Relaxed structures from a DFT study of an O vacancy near the interface of amorphous HfO2 on amorphous InGa3Zn2O8

They can include metastable forms and reference structures, such as a clean host or a free molecule. Learned potentials proposed many of the starting structures, and made any amorphous part.

A periodic cell (Ga30Hf40In10O159Zn20, charge +2), relaxed in r2SCAN:
259
Lattice="11 0 0 0 11 0 0 0 25.96" pbc="T T T"
O 6.264 8.421 0.012
Ga 0.836 4.833 0.207
O 0.613 1.331 0.357
Ga 1.804 9.351 0.564
O 4.288 10.982 0.64
O 4.498 5.727 0.719
O 0.511 8.058 0.831
O 10.267 5.824 0.94
O 3.439 8.458 0.92
Zn 4.777 1.883 0.985
In 9.718 2.443 1.083
O 7.697 9.976 1.314
Zn 7.284 0.864 1.721
O 1.829 5.511 1.675
O 7.168 5.86 1.7
Zn 7.072 7.972 1.787
In 9.787 9.804 1.834
O 1.039 10.376 1.933
Ga 1.399 1.3 2.119
O 6.223 2.615 2.13
Zn 5.728 4.567 2.115
Ga 4.506 9.776 2.097
O 3.156 2.03 2.157
Ga 0.51 6.776 2.276
O 9.017 7.777 2.331
O 9.336 0.861 2.45
O 0.582 3.045 2.356
O 8.876 3.722 2.541
Ga 8.88 5.609 2.537
In 3.463 6.765 2.492
Zn 2.64 3.841 2.698
O 5.231 8.075 2.864
O 5.77 0.059 2.979
O 1.709 7.862 3.16
O 4.247 4.894 3.374
O 3.344 10.18 3.471
Zn 7.556 2.857 3.641
O 10.581 5.797 3.553
Zn 4.055 1.024 3.702
Ga 1.508 9.672 3.732
Ga 0.172 4.072 3.878
O 10.312 9.64 3.978
O 1.18 0.772 4.051
O 8.157 6.048 4.287
In 10.092 0.802 4.487
In 9.06 7.945 4.494
Ga 6.747 10.655 4.468
O 1.904 4.271 4.559
Ga 5.469 7.871 4.724
O 7.109 8.89 4.686
O 8.027 0.985 4.918
O 3.484 6.884 4.866
O 10.241 2.972 5.021
O 6.601 3.551 5.11
Ga 3.479 5.033 5.174
O 3.692 2.008 5.254
Ga 7.216 5.182 5.566
O 1.64 9.325 5.591
O 5.908 6.439 5.752
O 5.884 0.252 5.979
In 1.919 1.26 6.006
Ga 2.771 8.019 6.108
Zn 5.071 2.892 6.207
O 4.585 8.679 6.344
O 10.839 0.323 6.52
O 9.744 7.896 6.455
Zn 0.026 9.31 6.663
Ga 7.487 1.127 6.756
Ga 10.44 3.405 6.793
O 4.095 4.543 6.86
Ga 4.757 10.368 7.099
O 1.044 2.643 7.321
O 10.54 5.145 7.304
O 7.951 5.175 7.283
O 3.061 0.041 7.382
Zn 5.667 7.222 7.457
O 6.331 2.311 7.597
O 9.096 2.314 7.567
Ga 9.13 6.61 7.626
O 2.061 7.407 7.692
O 8.339 10.774 7.788
Ga 9.983 0.628 8.172
O 7.436 7.623 8.248
Zn 0.948 5.874 8.263
O 0.411 9.829 8.641
O 5.808 10.35 8.602
In 7.705 3.612 8.702
Ga 4.236 4.678 8.799
Ga 7.479 9.4 8.833
Ga 2.211 10.367 8.877
Zn 1.752 2.676 9.025
O 4.588 6.665 8.969
O 3.782 2.877 9.113
Zn 5.562 1.426 9.171
O 10.228 6.913 9.216
Ga 2.852 7.404 9.427
O 3.468 9.182 9.526
O 6.029 4.599 9.636
O 2.391 5.481 9.597
O 1.99 0.793 9.975
O 10.041 1.044 10
Ga 10.732 8.704 9.999
O 7.207 2.051 10.113
O 8.957 9.38 10.107
In 6.381 6.596 10.261
O 8.825 4.21 10.497
O 6.434 8.784 10.508
O 1.361 7.867 10.611
Ga 4.866 9.824 10.648
Ga 9.597 5.888 10.696
O 4.889 0.645 10.78
O 1.232 3.183 10.802
Ga 8.425 0.93 10.885
In 3.428 2.082 11.091
Zn 0.578 0.434 11.185
O 8.23 6.919 11.232
Ga 1.945 4.883 11.42
Zn 7.246 3.458 11.645
O 3.637 4.09 11.706
O 0.028 5.321 11.688
Ga 7.974 8.828 11.676
O 0.062 9.616 11.851
In 10.416 3.147 12.04
O 5.467 6.393 12.128
O 7.783 10.744 12.135
O 8.546 2.127 12.393
O 4.441 9.214 12.35
Ga 1.157 8.082 12.504
Ga 4.913 4.802 12.752
O 2.13 6.346 12.823
O 0.132 1.245 12.916
O 3.043 1.153 12.857
Zn 5.717 7.997 13.222
O 6.104 3.437 13.3
O 1.275 3.729 13.416
O 10.586 7.428 13.387
O 7.603 8.372 13.412
Zn 10.232 10.399 13.422
Zn 3.964 10.579 13.513
Hf 7.466 1.021 13.842
O 9.646 4.255 13.779
Hf 0.218 5.539 13.85
Hf 1.749 1.95 14.089
O 2.054 8.553 14.144
O 4.316 5.246 14.475
Zn 8.956 7.572 14.514
O 5.634 0.452 14.592
Hf 3.167 6.914 14.717
O 8.676 10.764 14.697
O 4.911 8.091 15.025
O 0.127 10.439 15.13
O 8.474 2.219 15.249
O 2.862 10.924 15.194
O 1.615 5.696 15.345
O 3.261 2.69 15.504
Hf 5.334 3.832 15.539
O 9.977 5.992 15.601
Hf 8.93 4.183 15.731
O 7.028 4.957 15.749
O 0.625 1.885 15.803
Hf 1.539 9.415 16.017
Hf 9.874 0.833 16.06
Hf 4.364 0.791 16.225
O 7.946 7.901 16.173
Hf 6.168 8.779 16.505
O 2.683 7.627 16.623
O 5.77 2.192 16.726
O 10.974 8.094 16.803
O 10.866 4.03 16.922
Hf 0.582 6.152 17.034
Hf 1.777 2.977 17.152
O 4.987 4.529 17.348
O 5.111 10.351 17.425
O 9.934 10.391 17.515
O 8.395 4.327 17.729
O 5.467 7.436 17.739
O 2.338 10.099 17.749
O 9.492 1.841 17.841
Hf 9.127 8.479 17.795
O 3.425 1.857 17.898
Hf 6.813 5.617 17.892
O 2.04 4.819 18.003
O 7.419 9.651 18.017
Hf 3.516 7.998 18.507
O 1 1.772 18.588
O 8.164 6.859 18.738
Hf 5.191 2.915 18.763
Hf 10.031 3.639 18.859
O 10.686 5.749 18.879
O 1.603 7.55 19.093
Hf 10.095 0.453 19.218
Hf 2.67 0.447 19.287
Hf 6.468 10.926 19.374
O 6.891 2.039 19.547
O 6.214 4.626 19.548
O 3.777 6.338 19.627
O 10.052 8.405 19.609
O 4.67 0.926 19.822
Hf 1.711 5.609 19.939
O 3.526 9.428 19.974
O 0.805 10.689 20.075
O 8.405 10.844 20.186
O 0.703 3.893 20.304
O 8.86 4.484 20.279
O 9.867 2.079 20.43
O 4.16 3.44 20.431
Hf 9.399 6.462 20.479
Hf 0.796 8.741 20.63
O 6.192 9.801 20.985
O 2.359 1.571 21.088
Hf 7.48 3.288 21.177
Hf 4.68 5.312 21.259
O 0.341 6.732 21.311
O 8.044 7.701 21.352
Hf 0.55 2.287 21.511
O 2.619 5.581 21.756
Hf 4.367 9.042 21.882
Hf 8.158 9.638 21.872
Hf 4.148 2.029 22.045
O 6.592 4.901 22.034
O 5.268 7.188 21.981
O 10.302 9.471 21.989
O 2.3 8.422 22.066
O 6.177 2.11 22.385
O 9.083 5.732 22.489
O 4.197 10.971 22.489
O 8.61 2.854 22.838
O 4.206 3.979 22.921
Hf 7.222 6.691 22.983
O 0.446 3.472 23.096
Hf 1.624 6.753 23.113
O 0.436 0.935 23.211
O 7.184 8.737 23.499
O 8.71 10.773 23.523
Hf 9.627 4.346 23.824
Hf 10.715 10.163 23.831
O 3.149 1.714 23.997
O 0.356 8.205 23.98
O 4.249 8.922 24.012
Hf 7.086 2.199 24.347
O 3.098 6.368 24.405
O 0.291 5.778 24.493
O 5.778 5.98 24.469
O 6.052 0.312 24.624
Hf 3.917 10.861 24.553
Hf 1.247 2.193 24.659
Hf 4.133 4.493 24.841
O 8.441 6.625 24.756
O 1.887 10.287 24.946
O 8.009 3.924 25.016
Hf 7.495 9.991 25.168
O 5.412 2.986 25.363
Hf 10.185 7.339 25.403
Hf 4.627 7.468 25.387
O 10.643 3.49 25.497
O 2.309 3.826 25.468
O 9.615 9.416 25.522
O 8.165 1.287 25.844
Zn 7.204 5.47 25.809

A periodic cell (Ga30Hf40In10O159Zn20, charge +2), relaxed in r2SCAN:
259
Lattice="11 0 0 0 11 0 0 0 25.96" pbc="T T T"
O 6.264 8.45 0.033
O 0.559 1.32 0.34
Ga 0.795 4.83 0.265
O 4.342 0.016 0.649
Ga 1.804 9.335 0.556
O 4.397 5.843 0.655
O 0.559 8.003 0.802
O 3.464 8.505 0.915
Zn 4.808 1.939 1.003
In 9.644 2.445 1.05
O 10.239 5.823 0.985
O 7.69 9.998 1.339
O 1.819 5.518 1.702
Zn 7.249 0.841 1.758
O 7.114 5.808 1.786
Zn 7.066 7.959 1.794
In 9.785 9.853 1.821
O 1.021 10.372 1.903
Ga 1.386 1.315 2.085
O 3.154 2.043 2.126
Ga 4.537 9.775 2.086
O 6.3 2.528 2.183
O 0.594 3.072 2.294
Ga 0.533 6.796 2.296
O 9.028 7.816 2.269
In 3.499 6.776 2.442
O 9.346 0.896 2.473
Ga 8.892 5.639 2.515
O 8.938 3.748 2.567
Zn 2.632 3.847 2.674
Zn 5.969 4.432 2.693
O 5.263 8.074 2.878
O 5.774 0.018 3.053
O 1.738 7.878 3.164
O 4.208 4.915 3.372
O 3.342 10.188 3.421
Zn 4.056 1.016 3.638
O 10.584 5.843 3.574
Zn 7.796 2.704 3.713
Ga 1.533 9.686 3.703
Ga 0.145 4.088 3.808
O 1.218 0.79 4.013
O 10.359 9.66 3.962
O 8.162 6.148 4.24
In 10.154 0.801 4.501
O 1.869 4.267 4.534
In 9.119 7.984 4.461
Ga 6.774 10.667 4.53
O 6.515 3.775 4.717
Ga 5.53 7.86 4.729
O 7.165 8.905 4.719
O 8.056 1.046 4.903
O 3.518 6.934 4.87
O 10.239 2.984 4.971
Ga 3.392 5.097 5.141
O 3.746 1.938 5.235
Ga 7.277 5.229 5.516
O 1.754 9.421 5.591
O 5.956 6.449 5.799
In 2.018 1.13 6.008
Zn 5.11 2.999 5.986
O 6.022 0.233 6.11
Ga 2.868 8.094 6.119
O 4.678 8.699 6.343
O 9.851 7.929 6.412
O 10.973 0.31 6.491
Ga 10.566 3.442 6.723
Zn 0.142 9.311 6.672
Ga 7.579 1.208 6.797
O 4.046 4.554 6.785
O 8.194 5.078 7.101
O 10.785 5.199 7.144
Ga 4.922 10.323 7.206
O 6.402 2.538 7.328
O 1.124 2.589 7.277
O 9.221 2.307 7.443
O 3.244 0.019 7.479
Ga 9.323 6.537 7.501
Zn 5.789 7.282 7.496
O 8.528 10.738 7.559
O 2.197 7.487 7.727
Ga 10.088 0.701 8.105
Zn 1.105 5.902 8.246
O 7.628 7.515 8.168
Ga 7.785 9.325 8.502
O 0.592 9.82 8.629
O 6.017 9.954 8.649
In 7.869 3.619 8.654
Ga 4.303 4.745 8.667
Zn 5.519 1.851 9.033
Zn 1.867 2.699 8.955
O 4.678 6.68 8.964
Ga 2.374 10.364 8.963
O 3.851 2.97 9.115
O 10.408 6.93 9.109
O 6.114 4.573 9.375
O 7.39 1.737 9.472
Ga 2.973 7.438 9.47
O 2.501 5.536 9.637
O 3.571 9.202 9.78
O 10.105 1.013 9.937
Ga 10.856 8.685 9.914
O 9.041 9.264 9.917
O 2.038 0.828 9.974
O 9.395 4.196 9.954
In 6.461 6.385 10.29
O 4.933 0.708 10.479
Ga 9.777 5.867 10.535
Ga 5.201 9.899 10.526
O 1.429 7.873 10.638
O 1.423 3.242 10.741
O 6.351 8.436 10.743
Ga 8.385 1.044 10.762
Zn 0.589 0.354 11.101
In 3.469 2.038 11.114
O 8.373 6.797 11.203
Ga 8.075 8.678 11.417
Ga 2.072 4.917 11.462
In 10.527 3.129 11.632
O 0.091 5.324 11.71
O 7.672 10.661 11.74
O 3.708 4.005 11.84
O 10.986 9.584 11.811
O 8.712 2.281 12.052
O 5.638 6.142 12.207
Ga 1.119 8.074 12.497
O 5.096 9.743 12.574
O 0.219 1.267 12.796
O 2.207 6.364 12.821
O 3.054 1.081 12.872
Ga 5.001 4.623 12.937
Zn 5.697 7.811 13.084
O 7.651 8.55 13.321
Zn 10.191 10.632 13.31
O 1.156 3.722 13.429
O 10.627 7.414 13.436
Zn 7.902 3.027 13.548
Zn 3.496 10.257 13.477
Hf 6.91 10.409 13.626
O 5.993 3.274 13.768
O 9.334 4.459 13.808
Hf 0.075 5.447 13.855
O 2.175 8.696 13.984
Hf 1.732 1.954 14.093
O 8.572 0.069 14.422
O 4.211 5.136 14.575
Zn 9.127 7.722 14.611
Hf 3.124 6.825 14.697
O 4.926 7.858 14.88
O 10.959 10.418 15.076
O 2.78 10.96 15.171
O 1.494 5.747 15.345
O 5.697 10.517 15.297
O 8.565 2.48 15.356
O 3.102 2.741 15.566
Hf 5.13 3.628 15.688
O 9.919 6.098 15.685
O 0.544 1.868 15.776
Hf 8.812 4.369 15.939
Hf 9.72 0.943 15.997
O 6.835 4.952 15.95
O 7.928 8.202 16.022
Hf 1.396 9.464 16.001
Hf 6.028 8.755 16.458
Hf 4.092 0.442 16.578
O 2.632 7.746 16.565
O 5.503 1.902 16.804
O 10.904 8.186 16.808
O 10.785 4.082 16.951
Hf 0.549 6.239 17.089
Hf 1.649 3.006 17.162
O 4.878 4.358 17.521
O 9.722 10.463 17.474
O 2.17 10.437 17.588
O 5.364 7.263 17.663
O 4.676 9.826 17.681
O 9.389 1.896 17.838
Hf 8.995 8.544 17.813
O 8.291 4.333 17.881
O 3.235 1.888 17.993
O 1.988 4.849 17.999
Hf 6.621 5.568 18.004
O 7.207 9.64 18.041
Hf 3.526 8.013 18.47
O 0.81 1.865 18.661
O 8.067 6.889 18.664
Hf 5.056 2.816 18.884
Hf 9.972 3.657 18.907
O 10.62 5.758 18.886
O 1.552 7.519 18.968
Hf 9.978 0.51 19.184
Hf 2.478 0.515 19.393
Hf 6.404 10.883 19.47
O 6.797 1.992 19.631
O 10.02 8.424 19.57
O 4.562 0.819 19.729
O 6.114 4.564 19.702
O 3.75 6.395 19.679
Hf 1.673 5.615 19.943
O 3.148 9.425 20.008
O 0.657 10.705 20.046
O 8.342 10.808 20.205
O 0.627 3.93 20.349
O 8.806 4.524 20.34
O 9.722 2.103 20.473
O 4.043 3.411 20.517
Hf 9.358 6.499 20.469
Hf 0.833 8.744 20.568
O 6.101 9.777 21.063
O 2.245 1.61 21.152
Hf 7.42 3.309 21.2
Hf 4.637 5.331 21.324
O 0.323 6.773 21.256
O 7.959 7.699 21.321
Hf 0.415 2.332 21.555
O 2.554 5.578 21.764
Hf 4.235 9.053 21.914
Hf 8.162 9.613 21.899
O 5.193 7.213 22.028
O 10.286 9.453 21.979
O 6.554 4.921 22.116
O 2.207 8.427 22.14
Hf 4.047 2.092 22.163
O 6.082 2.15 22.416
O 4.083 0.005 22.491
O 9.093 5.8 22.493
O 8.519 2.928 22.907
O 4.145 4.034 22.99
Hf 7.217 6.687 23.012
O 0.348 3.515 23.128
Hf 1.543 6.731 23.131
O 0.396 0.954 23.227
O 8.714 10.772 23.526
O 7.277 8.698 23.568
Hf 10.701 10.153 23.822
Hf 9.528 4.434 23.923
O 0.265 8.181 23.994
O 4.248 8.973 23.994
O 3.099 1.743 24.061
Hf 7.035 2.217 24.367
O 3.07 6.424 24.362
O 5.779 6.001 24.498
O 6.03 0.318 24.58
O 0.254 5.786 24.557
Hf 3.893 10.889 24.58
Hf 1.176 2.232 24.668
O 8.453 6.428 24.791
Hf 4.077 4.553 24.925
O 1.881 10.268 24.941
O 7.989 3.857 25.174
Hf 7.49 10.037 25.195
O 5.372 3.024 25.383
Hf 4.63 7.502 25.36
O 10.604 3.504 25.518
O 2.261 3.846 25.498
Hf 10.131 7.348 25.453
O 9.605 9.426 25.549
O 8.131 1.231 25.827
Zn 7.078 5.388 25.903

A periodic cell (Ga30Hf40In10O159Zn20, charge +2), relaxed in HSE06:
259
Lattice="11 0 0 0 11 0 0 0 25.96" pbc="T T T"
O 6.269 8.463 0.04
Ga 0.791 4.845 0.249
O 0.556 1.319 0.352
O 4.343 0.018 0.648
Ga 1.802 9.327 0.57
O 4.394 5.867 0.656
O 0.577 7.982 0.796
O 3.469 8.516 0.911
Zn 4.797 1.943 1.007
O 10.238 5.829 0.979
In 9.66 2.446 1.069
O 7.707 9.999 1.337
O 1.817 5.509 1.693
Zn 7.255 0.843 1.755
O 7.124 5.811 1.794
Zn 7.07 7.961 1.8
In 9.781 9.856 1.837
O 1.008 10.363 1.909
Ga 1.383 1.306 2.098
O 3.145 2.041 2.135
Ga 4.532 9.779 2.087
O 6.292 2.523 2.195
O 0.589 3.052 2.315
Ga 0.537 6.786 2.292
O 9.036 7.823 2.289
In 3.497 6.78 2.433
O 9.351 0.897 2.483
Ga 8.9 5.637 2.526
O 8.932 3.746 2.563
Zn 2.627 3.849 2.676
Zn 5.971 4.434 2.702
O 5.248 8.079 2.88
O 5.77 0.013 3.052
O 1.746 7.872 3.147
O 4.203 4.932 3.367
O 3.33 10.192 3.408
Zn 4.044 1.014 3.646
O 10.596 5.824 3.559
Zn 7.792 2.708 3.717
Ga 1.531 9.678 3.704
Ga 0.154 4.079 3.816
O 1.213 0.779 4.027
O 10.345 9.664 3.966
O 8.19 6.147 4.254
In 10.153 0.798 4.505
O 1.877 4.272 4.534
In 9.103 7.999 4.467
Ga 6.768 10.669 4.528
O 6.52 3.784 4.727
Ga 5.516 7.87 4.726
O 7.154 8.909 4.702
O 8.055 1.04 4.904
O 3.512 6.941 4.879
O 10.254 2.977 4.98
Ga 3.393 5.109 5.135
O 3.744 1.916 5.255
Ga 7.278 5.242 5.517
O 1.738 9.401 5.582
O 5.957 6.461 5.783
In 2.007 1.135 6.013
Zn 5.107 2.998 5.999
O 6.02 0.227 6.106
Ga 2.866 8.098 6.125
O 4.673 8.707 6.338
O 9.844 7.929 6.406
O 10.958 0.312 6.499
Ga 10.569 3.441 6.73
Zn 0.139 9.314 6.682
Ga 7.569 1.209 6.788
O 4.048 4.561 6.777
O 8.18 5.1 7.109
O 10.773 5.193 7.162
Ga 4.915 10.329 7.204
O 6.399 2.523 7.343
O 1.118 2.578 7.282
O 9.209 2.321 7.441
O 3.228 0.005 7.472
Ga 9.316 6.546 7.502
Zn 5.788 7.284 7.485
O 8.505 10.757 7.577
O 2.199 7.495 7.73
Ga 10.063 0.719 8.099
O 7.614 7.542 8.164
Zn 1.087 5.931 8.254
Ga 7.767 9.343 8.521
O 0.601 9.812 8.639
In 7.866 3.633 8.653
Ga 4.309 4.759 8.66
O 6.003 9.984 8.656
Zn 1.892 2.69 8.951
O 4.669 6.69 8.954
Ga 2.372 10.367 8.969
Zn 5.525 1.874 9.07
O 3.858 2.994 9.137
O 10.389 6.938 9.114
O 6.12 4.611 9.349
O 7.385 1.792 9.525
Ga 2.969 7.447 9.471
O 2.496 5.551 9.638
O 3.565 9.21 9.79
O 10.092 1.007 9.925
Ga 10.852 8.69 9.922
O 9.034 9.261 9.92
O 2.048 0.831 9.98
O 9.37 4.206 9.966
In 6.45 6.411 10.276
O 4.917 0.726 10.501
Ga 9.748 5.875 10.534
Ga 5.185 9.921 10.539
O 1.427 7.879 10.641
O 1.405 3.255 10.723
O 6.337 8.461 10.748
Ga 8.392 1.067 10.783
Zn 0.575 0.365 11.087
In 3.452 2.039 11.138
O 8.348 6.816 11.189
Ga 2.049 4.927 11.444
Ga 8.063 8.698 11.422
In 10.541 3.145 11.642
O 0.071 5.345 11.697
O 10.99 9.587 11.804
O 7.695 10.671 11.753
O 3.666 4.001 11.86
O 8.751 2.284 12.079
O 5.598 6.157 12.163
Ga 1.116 8.092 12.499
O 5.105 9.776 12.593
O 0.247 1.262 12.788
O 2.177 6.371 12.821
O 3.064 1.107 12.913
Ga 4.981 4.644 12.912
Zn 5.679 7.83 13.036
O 7.636 8.558 13.328
Zn 10.228 10.644 13.324
O 1.077 3.722 13.391
O 10.625 7.436 13.436
Zn 7.894 3.076 13.533
Zn 3.53 10.298 13.548
Hf 6.925 10.42 13.647
O 5.981 3.307 13.74
O 9.287 4.515 13.815
Hf 0.048 5.465 13.843
O 2.174 8.715 13.995
Hf 1.728 1.994 14.102
O 8.602 0.053 14.43
O 4.214 5.166 14.551
Zn 9.124 7.713 14.616
Hf 3.078 6.81 14.685
O 4.894 7.829 14.833
O 10.992 10.439 15.101
O 8.582 2.488 15.336
O 1.467 5.708 15.327
O 5.763 10.475 15.332
O 2.848 10.979 15.263
O 3.026 2.885 15.535
Hf 5.114 3.649 15.658
O 9.931 6.098 15.689
O 0.534 1.888 15.765
Hf 8.825 4.367 15.942
Hf 9.718 0.952 15.997
O 6.843 4.932 15.952
O 7.952 8.151 16.049
Hf 1.42 9.478 16.011
Hf 6.002 8.633 16.39
O 2.543 7.672 16.566
Hf 4.161 0.361 16.717
O 5.475 1.916 16.726
O 10.893 8.209 16.826
O 10.771 4.087 16.968
Hf 1.644 3.058 17.123
Hf 0.556 6.264 17.08
O 4.908 4.335 17.517
O 4.526 9.529 17.455
O 9.674 10.469 17.476
O 5.374 7.158 17.644
O 2.15 10.458 17.621
O 9.388 1.897 17.843
Hf 8.982 8.547 17.822
O 8.301 4.316 17.884
O 3.186 2.018 17.997
O 1.978 4.889 17.983
Hf 6.64 5.534 18.015
O 7.138 9.614 18.036
Hf 3.531 7.936 18.451
O 0.807 1.821 18.648
O 8.074 6.879 18.686
Hf 5.062 2.782 18.821
Hf 9.974 3.649 18.917
O 10.628 5.751 18.897
O 1.557 7.514 18.989
O 4.628 0.593 19.103
Hf 10.038 0.516 19.165
Hf 2.448 0.554 19.341
Hf 6.517 10.86 19.482
O 10.026 8.408 19.579
O 6.754 1.952 19.697
O 6.119 4.54 19.704
O 3.739 6.304 19.669
Hf 1.654 5.609 19.939
O 3.234 9.371 19.992
O 0.696 10.69 20.055
O 8.432 10.776 20.215
O 0.652 3.9 20.331
O 8.804 4.497 20.349
O 9.774 2.077 20.476
Hf 9.352 6.49 20.461
O 4.155 3.284 20.552
Hf 0.833 8.728 20.574
O 2.304 1.601 21.144
O 6.138 9.821 21.094
Hf 7.374 3.332 21.215
Hf 4.621 5.322 21.315
O 0.321 6.763 21.268
O 7.977 7.706 21.338
Hf 0.453 2.31 21.552
O 2.546 5.555 21.76
Hf 4.253 9.065 21.883
Hf 8.209 9.611 21.923
O 5.184 7.21 21.99
O 10.32 9.45 22.001
O 6.528 4.935 22.121
O 2.22 8.421 22.131
Hf 4.045 2.127 22.268
O 4.102 0.027 22.482
O 6.07 2.165 22.473
O 9.07 5.786 22.487
O 8.492 2.936 22.91
O 4.121 4.061 23.014
Hf 7.218 6.694 23.01
O 0.335 3.49 23.127
Hf 1.556 6.736 23.125
O 0.433 0.947 23.235
O 7.298 8.701 23.577
O 8.752 10.76 23.552
Hf 10.742 10.148 23.843
Hf 9.527 4.427 23.912
O 0.286 8.176 24.002
O 4.257 8.976 23.978
O 3.094 1.733 24.119
Hf 7.035 2.234 24.392
O 3.077 6.434 24.368
O 0.254 5.781 24.542
O 5.781 6.021 24.505
O 6.043 0.32 24.601
Hf 3.906 10.873 24.587
Hf 1.166 2.239 24.687
O 8.464 6.438 24.781
Hf 4.072 4.583 24.949
O 1.888 10.254 24.955
O 7.993 3.873 25.17
Hf 7.511 10.041 25.199
O 5.364 3.044 25.395
Hf 4.636 7.523 25.358
O 10.602 3.507 25.527
O 2.256 3.856 25.494
Hf 10.142 7.347 25.45
O 9.63 9.418 25.565
O 8.14 1.248 25.844
Zn 7.1 5.411 25.903
